Relaxed point defects in YTe2Ag (P3m1)

Each is one defect in a periodic cell, named by the atoms that it adds and removes. Nearby atoms may have rearranged, and its site needn't be the most stable one. Unless it was free, the lattice is the bulk crystal's, which may come from another functional.

One Ag vacancy (Ag11Te24Y12, charge -1), loosely relaxed in r2SCAN:
47
Lattice="8.965 0 -7.3361 -4.4825 7.7639 -7.3361 4.4825 7.7639 7.3361" pbc="T T T"
Ag 2.245 6.536 -10.259
Ag 6.691 6.556 -10.278
Te 4.485 5.173 -9.121
Te 2.32 9.096 -9.105
Te 6.644 9.106 -9.105
Y 0.055 7.803 -7.358
Y 8.904 7.787 -7.361
Y 6.775 3.829 -7.311
Y 2.268 3.865 -7.311
Y 4.495 7.763 -7.299
Y 2.243 11.633 -7.306
Y 6.723 11.651 -7.3
Te 4.5 2.551 -5.706
Te 6.735 6.436 -5.684
Te -2.217 6.49 -5.704
Te 2.246 6.452 -5.688
Te 4.488 10.349 -5.657
Te -0.023 10.359 -5.687
Te 8.981 10.35 -5.688
Te 6.747 14.249 -5.686
Te 8.964 2.588 -5.602
Ag -0.008 2.591 -2.945
Ag 4.567 2.569 -2.945
Ag 6.776 6.434 -2.919
Ag 11.151 6.409 -2.946
Ag 2.248 6.488 -2.932
Ag -0.07 10.334 -2.923
Ag 4.475 10.358 -2.918
Ag 8.944 10.354 -2.933
Ag 2.248 14.225 -2.934
Te 2.27 1.305 -1.831
Te 8.969 5.086 -1.773
Te -0.021 5.195 -1.835
Te 4.48 5.174 -1.789
Te 6.715 9.041 -1.782
Te 11.198 9.027 -1.832
Te 2.225 9.075 -1.785
Te 0.004 12.946 -1.784
Te 4.5 12.944 -1.781
Y 0.022 0.068 0.029
Y 2.174 3.862 0.025
Y 4.457 7.747 0.017
Y 8.972 7.694 -0.021
Y 2.245 11.673 0.024
Te 2.213 6.47 1.628
Te 6.712 6.47 1.644
Te 4.486 10.344 1.631
